Relaxed crystal structures

Cs2Mo3O10 (C2/c), relaxed in r2SCAN+U:
{"group": "C2/c", "cell": {"a": 14.556, "b": 8.546, "c": 9.502, "beta": 97.05}, "sites": [["Cs", "8f", 0.1777, 0.0784, 0.1616], ["Mo", "4e", 0, 0.7687, 0.25], ["Mo", "8f", 0.1049, 0.4333, 0.5248], ["O", "8f", 0.0237, 0.4305, 0.9043], ["O", "8f", 0.0473, 0.106, 0.8801], ["O", "8f", 0.1159, 0.2929, 0.6838], ["O", "8f", 0.1408, 0.3135, 0.3977], ["O", "8f", 0.1927, 0.4365, 0.0787]]}

Al2MoO6 (Pbcn), relaxed in r2SCAN+U:
{"group": "Pbcn", "cell": {"a": 4.394, "b": 16.144, "c": 4.798}, "sites": [["Al", "4c", 0, 0.0516, 0.25], ["Mo", "4c", 0, 0.3837, 0.25], ["Al", "4c", 0, 0.7211, 0.25], ["O", "8d", 0.2692, 0.1264, 0.4184], ["O", "8d", 0.2723, 0.4604, 0.4125], ["O", "8d", 0.2704, 0.7936, 0.4238]]}
